Relaxed structures from a DFT study of Mg on Ga's site at the perfect screw dislocation in GaAs (F-43m)

They can include metastable forms and reference structures, such as a clean host or a free molecule. Learned potentials proposed many of the starting structures, and made any amorphous part.

The defect in the dipole's cell (As288Ga287Mg, charge -1), relaxed in r2SCAN:
576
Lattice="21.2493 -19.6576 2.0034 20.655 19.6576 -2.0062 0 0 16.0337" pbc="T T T"
Ga 30.107 10.238 -0.963
As 13.844 9.347 -0.752
As 27.778 9.465 -0.751
Ga 13.84 6.894 -0.68
As 25.47 6.179 -0.562
Ga 16.159 10.179 -0.599
Ga 23.128 10.26 -0.566
As 16.157 12.631 -0.564
Ga 25.431 13.559 -0.59
As 18.514 6.122 -0.507
Ga 20.825 6.963 -0.488
As 20.814 9.419 -0.53
As 23.116 12.717 -0.505
Ga 18.463 13.478 -0.473
Ga 18.543 3.67 -0.363
As 18.439 15.93 -0.326
Ga 20.737 16.784 -0.293
Ga 40.716 0.395 0.028
As 20.661 19.233 -0.028
Ga 5.788 0.485 0.115
Ga 29.977 0.521 0.211
As 25.696 -3.66 0.378
Ga 14.122 -2.953 0.383
As 5.687 2.925 0.388
Ga 28.012 -2.814 0.45
Ga 35.939 3.637 0.486
Ga 8.002 3.699 0.62
As 11.854 -3.879 0.696
As 33.638 2.835 0.742
As 8.009 6.165 0.732
As 30.408 -6.938 0.826
Ga 11.811 -6.295 0.778
Ga 31.29 6.964 0.925
As 10.337 9.405 0.976
As 31.289 9.423 0.994
As 9.459 -6.964 1.125
Ga 10.33 6.945 1.059
Ga 32.715 -6.107 1.178
As 32.705 -3.619 1.248
As 28.944 6.253 1.223
Ga 12.667 10.187 1.199
As 12.728 2.786 1.329
Ga 28.955 3.827 1.298
Ga 26.619 10.28 1.296
As 15.019 6.092 1.37
Ga 24.308 6.996 1.45
As 17.328 9.376 1.422
As 24.3 9.453 1.422
As 26.618 12.742 1.366
Ga 14.986 13.452 1.426
Ga 7.041 -2.765 1.53
Ga 15.032 3.635 1.518
As 21.995 6.154 1.524
Ga 17.336 6.921 1.473
Ga 19.64 10.216 1.475
As 19.629 12.67 1.525
Ga 21.937 13.514 1.524
As 4.741 -3.639 1.587
Ga 35.045 -2.866 1.59
As 26.664 2.906 1.581
As 10.713 -0.565 1.66
As 19.713 2.849 1.678
Ga 22.017 3.698 1.664
As 21.902 15.966 1.681
As 34.928 -0.439 1.941
Ga 12.946 0.372 1.917
Ga 26.604 0.438 1.904
As 17.503 -0.452 2.021
As 24.336 -0.396 1.982
Ga 2.281 0.438 2.007
Ga 19.796 0.403 1.965
Ga 37.221 0.364 2.041
As 6.959 -0.33 2.098
As 20 -16.811 2.305
Ga 22.3 -15.956 2.314
As 22.196 -3.691 2.284
Ga 17.571 -2.903 2.273
Ga 24.499 -2.836 2.317
As 22.281 -13.501 2.45
As 19.923 -6.984 2.443
Ga 22.232 -6.143 2.443
As 15.269 -3.749 2.405
As 37.17 2.817 2.41
Ga 4.53 3.732 2.409
Ga 17.628 -12.732 2.503
Ga 24.591 -12.662 2.519
As 24.592 -10.203 2.546
Ga 19.934 -9.44 2.496
Ga 15.28 -6.203 2.543
As 15.318 -13.558 2.612
As 17.623 -10.275 2.551
As 26.912 -6.903 2.598
As 29.272 -3.62 2.592
Ga 10.612 -2.911 2.615
Ga 26.906 -9.358 2.675
As 9.175 3.015 2.722
Ga 12.966 -9.472 2.77
As 12.969 -7.022 2.78
Ga 29.244 -6.088 2.771
Ga 30.062 0.602 2.844
Ga 32.483 3.711 2.784
As 32.467 6.159 2.884
Ga 9.076 0.611 3.068
As 11.524 6.111 3.132
Ga 30.112 10.255 3.051
As 33.92 -7.019 3.18
Ga 8.29 -6.096 3.193
As 30.141 3.009 3.247
Ga 11.524 3.644 3.227
Ga 31.58 -2.895 3.327
Ga 13.842 6.922 3.33
Ga 27.786 7.011 3.28
As 13.833 9.382 3.257
As 27.784 9.468 3.275
As 8.315 -3.625 3.365
As 25.47 6.188 3.45
Ga 16.156 10.187 3.408
Ga 23.126 10.251 3.442
As 16.15 12.64 3.443
Ga 25.429 13.549 3.411
As 18.508 6.109 3.5
Ga 20.82 6.955 3.518
As 20.812 9.41 3.477
As 23.117 12.707 3.5
Ga 18.46 13.482 3.537
As 36.226 -3.758 3.559
As 16.219 2.811 3.582
Ga 18.532 3.655 3.646
Ga 25.491 3.732 3.566
Ga 38.523 -2.903 3.698
Ga 3.545 -2.833 3.651
As 23.186 2.888 3.688
As 18.432 15.936 3.686
Ga 20.731 16.789 3.721
As 27.934 -0.324 3.866
As 38.481 -0.452 3.966
As 3.388 -0.394 3.993
As 20.955 -0.423 3.995
Ga 16.264 0.373 3.965
Ga 23.232 0.439 3.965
Ga 40.762 0.401 4.015
As 20.65 19.238 4.004
As 13.936 -0.48 4.069
Ga 5.653 0.441 4.077
Ga 33.944 0.36 4.061
As 23.478 -16.771 4.293
Ga 18.817 -15.999 4.343
As 18.737 -3.724 4.292
Ga 21.037 -2.872 4.259
As 31.689 -0.556 4.29
Ga 18.762 -6.177 4.442
As 25.695 -3.635 4.382
Ga 14.078 -2.924 4.39
Ga 28 -2.76 4.428
As 5.708 2.909 4.397
As 18.802 -13.539 4.484
As 25.761 -13.472 4.529
Ga 21.112 -12.697 4.464
As 21.106 -10.239 4.501
Ga 23.42 -9.397 4.534
As 16.454 -7.015 4.533
As 23.413 -6.94 4.472
Ga 35.979 3.631 4.475
Ga 16.459 -9.469 4.573
Ga 25.729 -6.094 4.557
Ga 14.146 -12.746 4.662
Ga 28.074 -12.651 4.697
As 14.147 -10.295 4.726
As 28.077 -10.199 4.701
As 11.744 -3.658 4.682
As 33.674 2.787 4.667
Ga 7.996 3.835 4.68
As 30.414 -6.963 4.84
Ga 11.759 -6.143 4.78
As 7.987 6.256 4.755
Ga 30.404 -9.417 4.928
Ga 31.278 6.967 4.938
As 10.34 9.414 4.986
As 31.283 9.423 5.007
As 9.45 -6.939 5.144
Ga 10.334 6.957 5.065
Ga 32.768 -6.288 5.184
As 28.963 6.163 5.242
Ga 12.668 10.185 5.244
As 32.811 -3.873 5.254
Ga 28.965 3.69 5.338
Ga 26.606 10.29 5.303
As 12.72 2.736 5.367
As 15.013 6.073 5.374
As 17.329 9.366 5.423
As 24.295 9.448 5.433
As 26.601 12.742 5.38
Ga 14.987 13.443 5.444
Ga 7.062 -2.808 5.504
Ga 15.028 3.61 5.533
As 21.988 6.156 5.533
Ga 17.331 6.911 5.48
Ga 24.301 6.991 5.461
Ga 19.642 10.213 5.48
As 19.636 12.669 5.527
Ga 21.946 13.516 5.528
As 4.749 -3.655 5.586
Ga 35.084 -2.951 5.579
As 26.645 2.923 5.585
Ga 9.041 0.557 5.673
As 19.711 2.85 5.684
Ga 22.015 3.702 5.669
As 21.919 15.972 5.681
Ga 26.745 0.48 5.844
Ga 19.778 0.401 5.944
As 17.496 -0.459 5.97
As 35.144 -0.505 5.96
As 6.834 -0.387 6.027
As 24.437 -0.379 5.977
Ga 37.386 0.372 6.028
Ga 12.85 0.331 6.132
Ga 2.284 0.438 6.057
As 20.009 -16.808 6.307
Ga 22.307 -15.96 6.318
As 22.21 -3.681 6.298
Ga 17.56 -2.907 6.268
Ga 24.514 -2.822 6.331
As 15.261 -3.757 6.386
As 37.194 2.809 6.407
Ga 4.529 3.73 6.393
As 22.287 -13.504 6.457
Ga 17.628 -12.734 6.513
Ga 24.596 -12.662 6.528
Ga 19.936 -9.437 6.507
As 19.928 -6.98 6.456
Ga 15.277 -6.211 6.539
Ga 22.24 -6.137 6.454
As 15.316 -13.565 6.628
As 17.624 -10.275 6.564
As 24.589 -10.208 6.554
As 26.901 -6.927 6.6
As 29.226 -3.651 6.57
Ga 12.96 -9.474 6.747
Ga 26.908 -9.384 6.677
As 12.959 -7.02 6.729
As 9.169 2.871 6.654
Ga 29.223 -6.107 6.769
Ga 10.609 -3.012 6.83
Ga 32.444 3.636 6.797
As 31.647 -0.583 6.888
As 32.458 6.107 6.869
Ga 31.567 -3.009 7.138
As 10.696 -0.587 7.085
As 11.508 6.102 7.135
Ga 30.105 10.243 7.063
Ga 8.268 -6.104 7.217
Ga 11.479 3.641 7.203
As 33.917 -7.023 7.254
As 30.123 2.877 7.329
Ga 13.84 6.889 7.336
Ga 27.776 7.017 7.253
As 13.845 9.34 7.264
As 27.776 9.467 7.267
As 8.272 -3.647 7.407
Ga 16.162 10.168 7.412
As 16.163 12.617 7.443
Ga 25.432 13.559 7.428
As 18.513 6.122 7.511
As 25.468 6.18 7.456
Ga 20.824 6.963 7.53
As 20.813 9.418 7.488
Ga 23.127 10.26 7.451
As 23.117 12.716 7.513
Ga 18.468 13.471 7.541
As 36.222 -3.765 7.593
As 16.241 2.818 7.599
Ga 25.488 3.723 7.6
Ga 38.518 -2.911 7.719
Ga 3.565 -2.826 7.652
As 23.179 2.887 7.693
Ga 18.542 3.67 7.655
As 18.448 15.924 7.688
Ga 20.745 16.78 7.721
As 27.778 -0.393 7.946
Ga 33.802 0.321 7.866
Ga 23.23 0.436 7.935
As 38.459 -0.464 8.026
As 3.495 -0.383 8.008
As 20.933 -0.42 7.986
Ga 16.427 0.382 7.969
Ga 40.736 0.398 8.049
As 20.674 19.229 7.988
As 14.186 -0.502 8.057
Ga 5.794 0.485 8.131
As 23.474 -16.768 8.307
Ga 18.835 -15.994 8.35
As 18.722 -3.72 8.297
Ga 21.024 -2.869 8.262
Ga 29.985 0.56 8.294
Ga 18.751 -6.176 8.449
As 25.697 -3.658 8.393
Ga 14.122 -2.952 8.401
As 5.687 2.924 8.406
As 18.807 -13.539 8.491
As 25.763 -13.472 8.541
Ga 21.115 -12.699 8.469
As 21.107 -10.243 8.509
Ga 23.419 -9.403 8.543
As 16.439 -7.014 8.542
As 23.41 -6.949 8.482
Ga 28.013 -2.813 8.471
Ga 35.975 3.598 8.469
Ga 16.445 -9.473 8.582
Ga 25.724 -6.111 8.565
As 33.667 2.729 8.647
Ga 8.002 3.697 8.637
Ga 14.129 -12.749 8.669
Ga 28.07 -12.631 8.742
As 14.124 -10.283 8.733
As 28.076 -10.182 8.727
As 11.853 -3.878 8.715
As 8.008 6.162 8.749
As 30.404 -6.949 8.844
Ga 11.811 -6.293 8.798
Ga 30.41 -9.41 8.94
Ga 31.292 6.948 8.94
As 10.335 9.399 8.993
As 31.291 9.411 9.012
As 9.458 -6.96 9.148
Ga 10.329 6.941 9.076
Ga 32.715 -6.15 9.201
As 28.942 6.254 9.238
Ga 12.666 10.173 9.219
As 32.703 -3.67 9.28
As 12.727 2.787 9.346
Ga 28.958 3.831 9.31
Ga 26.617 10.28 9.314
As 15.018 6.093 9.389
As 17.326 9.376 9.441
As 24.298 9.453 9.44
As 26.617 12.742 9.385
Ga 14.99 13.429 9.429
Ga 7.041 -2.764 9.549
Ga 15.031 3.636 9.536
As 21.993 6.154 9.542
Ga 17.334 6.922 9.491
Ga 24.306 6.996 9.467
Ga 19.639 10.216 9.492
As 19.628 12.67 9.543
Ga 21.936 13.513 9.541
As 4.742 -3.639 9.606
Ga 35.038 -2.932 9.587
As 26.667 2.903 9.594
As 10.712 -0.564 9.679
As 19.712 2.85 9.696
Ga 22.016 3.698 9.681
As 21.902 15.965 9.7
As 34.89 -0.493 9.913
Ga 12.946 0.372 9.935
Ga 26.608 0.431 9.905
As 17.502 -0.453 10.038
As 24.337 -0.399 9.992
Ga 2.29 0.437 10.023
Ga 19.796 0.402 9.982
Ga 37.216 0.363 10.028
As 6.959 -0.33 10.117
As 20.005 -16.81 10.322
Ga 22.306 -15.956 10.333
As 22.194 -3.694 10.299
Ga 17.57 -2.904 10.291
Ga 24.497 -2.839 10.333
As 15.269 -3.751 10.422
As 37.16 2.805 10.427
Ga 4.529 3.73 10.428
As 22.281 -13.501 10.467
Ga 17.62 -12.75 10.519
Ga 24.591 -12.664 10.536
Ga 19.929 -9.448 10.512
As 19.92 -6.991 10.46
Ga 22.229 -6.147 10.459
As 15.305 -13.59 10.623
As 17.617 -10.289 10.567
As 24.59 -10.207 10.563
As 26.906 -6.91 10.615
Ga 15.279 -6.206 10.56
As 29.258 -3.637 10.606
Ga 10.611 -2.909 10.634
Ga 26.903 -9.364 10.692
As 9.175 3.015 10.74
Ga 12.965 -9.478 10.788
As 12.969 -7.026 10.798
Ga 29.237 -6.102 10.789
Ga 32.484 3.618 10.802
Ga 30.02 0.603 10.875
As 32.476 6.092 10.874
Ga 9.076 0.611 11.087
Ga 30.112 10.252 11.064
As 33.92 -7.038 11.203
Ga 8.288 -6.093 11.213
Ga 11.524 3.644 11.245
As 11.523 6.111 11.15
Ga 31.563 -2.932 11.337
As 30.127 3.002 11.268
Ga 13.842 6.922 11.35
Ga 27.784 7.009 11.296
As 13.832 9.382 11.279
As 27.784 9.466 11.291
As 8.315 -3.623 11.385
Ga 16.154 10.192 11.427
Ga 25.427 13.549 11.429
As 18.506 6.111 11.519
As 25.469 6.185 11.465
Ga 20.819 6.956 11.536
As 20.81 9.411 11.495
Ga 23.124 10.252 11.46
As 16.144 12.645 11.463
As 23.115 12.707 11.518
As 36.238 -3.789 11.553
As 16.219 2.811 11.6
Ga 25.493 3.729 11.581
Ga 18.455 13.484 11.553
Ga 38.526 -2.909 11.707
Ga 3.544 -2.833 11.669
As 23.187 2.887 11.703
Ga 18.531 3.656 11.664
As 18.425 15.937 11.705
Ga 20.724 16.79 11.737
As 27.911 -0.34 11.884
As 38.471 -0.459 11.961
As 3.388 -0.394 12.013
As 20.957 -0.425 12.01
Ga 16.265 0.373 11.982
Ga 23.235 0.437 11.978
Ga 40.754 0.396 12.017
As 20.636 19.238 12.016
As 13.937 -0.481 12.086
Ga 33.917 0.323 12.081
Ga 5.653 0.441 12.097
As 31.651 -0.588 12.243
As 23.477 -16.773 12.313
As 18.736 -3.728 12.309
Ga 21.036 -2.875 12.276
Ga 18.816 -16.009 12.36
As 25.688 -3.643 12.397
Ga 14.078 -2.925 12.407
As 5.708 2.909 12.415
As 18.795 -13.549 12.502
As 25.759 -13.475 12.547
Ga 21.106 -12.703 12.481
As 21.101 -10.245 12.519
As 16.451 -7.024 12.55
As 23.407 -6.945 12.488
Ga 18.759 -6.183 12.458
Ga 27.995 -2.778 12.451
Ga 35.97 3.611 12.508
Ga 16.454 -9.48 12.589
Ga 23.415 -9.403 12.551
Ga 25.722 -6.102 12.574
Ga 14.143 -12.77 12.677
Ga 28.072 -12.655 12.714
As 14.144 -10.314 12.74
As 28.073 -10.205 12.718
As 11.745 -3.659 12.699
As 33.672 2.751 12.711
Ga 7.995 3.836 12.698
Ga 11.759 -6.145 12.796
As 7.987 6.257 12.773
Ga 30.4 -9.423 12.945
As 30.407 -6.973 12.858
Ga 31.283 6.945 12.935
As 10.339 9.416 13.004
As 31.286 9.407 13.01
Ga 10.333 6.96 13.084
As 9.45 -6.941 13.159
Ga 32.759 -6.293 13.199
As 32.807 -3.886 13.264
As 28.963 6.161 13.257
Ga 12.665 10.194 13.263
Ga 26.606 10.289 13.319
As 12.72 2.736 13.384
Ga 28.965 3.693 13.37
As 15.013 6.075 13.392
As 17.326 9.373 13.443
As 24.295 9.447 13.449
As 26.601 12.741 13.396
Ga 7.06 -2.807 13.523
As 21.989 6.155 13.549
Ga 17.33 6.916 13.498
Ga 24.302 6.99 13.478
Ga 19.64 10.217 13.498
As 19.631 12.673 13.546
Ga 14.982 13.458 13.468
Ga 21.942 13.519 13.545
As 4.748 -3.655 13.605
Ga 35.099 -2.981 13.559
As 26.645 2.921 13.602
Ga 15.029 3.611 13.551
Ga 9.041 0.558 13.692
As 19.712 2.849 13.7
Ga 22.017 3.701 13.684
As 21.912 15.974 13.7
As 35.139 -0.591 13.922
Ga 26.738 0.478 13.864
As 17.498 -0.46 13.986
As 6.834 -0.386 14.046
As 24.432 -0.383 13.994
Ga 37.345 0.336 14.02
Ga 19.781 0.4 13.96
Ga 12.851 0.331 14.149
Ga 2.274 0.437 14.072
As 19.996 -16.815 14.33
Ga 22.297 -15.965 14.337
As 22.208 -3.685 14.316
Ga 17.561 -2.908 14.285
Ga 24.512 -2.827 14.349
As 15.262 -3.759 14.402
As 37.162 2.785 14.448
Ga 4.526 3.73 14.409
As 22.281 -13.509 14.474
Ga 17.621 -12.743 14.534
Ga 24.591 -12.668 14.545
Ga 19.932 -9.442 14.525
As 19.925 -6.985 14.473
Ga 22.237 -6.141 14.472
As 15.309 -13.58 14.647
As 17.62 -10.283 14.581
As 24.583 -10.215 14.571
As 26.89 -6.939 14.617
Ga 15.276 -6.213 14.554
As 29.208 -3.676 14.583
Ga 26.9 -9.392 14.694
As 12.959 -7.025 14.743
As 9.17 2.872 14.671
Ga 12.96 -9.481 14.759
Ga 29.208 -6.121 14.787
Ga 10.609 -3.012 14.846
As 31.581 -0.593 14.762
Ga 32.443 3.658 14.882
As 32.454 6.124 14.882
Ga 31.538 -2.983 15.12
As 10.697 -0.587 15.101
Ga 8.268 -6.104 15.231
Ga 11.479 3.643 15.22
As 11.508 6.104 15.152
As 33.913 -7.013 15.273
Ga 27.779 7.016 15.271
As 8.272 -3.647 15.423
As 30.118 2.874 15.357
As 36.207 -3.755 15.618
As 16.243 2.817 15.615
Ga 25.488 3.722 15.617
Ga 38.504 -2.905 15.737
Ga 3.56 -2.825 15.67
As 23.179 2.886 15.709
Mg 33.742 0.396 15.858
As 38.438 -0.46 16.039
As 3.487 -0.382 16.024
As 20.934 -0.42 16.004
As 27.749 -0.394 15.976
Ga 16.428 0.381 15.985
Ga 23.232 0.435 15.954
As 14.187 -0.503 16.073
As 23.47 -16.769 16.324
As 18.722 -3.72 16.314
Ga 21.025 -2.869 16.279
Ga 18.804 -16.009 16.375
As 18.8 -13.549 16.51
Ga 21.108 -12.705 16.486
As 21.103 -10.247 16.527
As 23.407 -6.951 16.499
Ga 18.751 -6.175 16.466
As 25.763 -13.471 16.558
Ga 16.445 -9.47 16.598
Ga 23.416 -9.406 16.56
As 16.44 -7.012 16.559
Ga 25.721 -6.113 16.582
Ga 14.129 -12.746 16.69
As 14.124 -10.28 16.748
As 28.078 -10.179 16.744
Ga 28.07 -12.628 16.759
Ga 30.412 -9.401 16.958
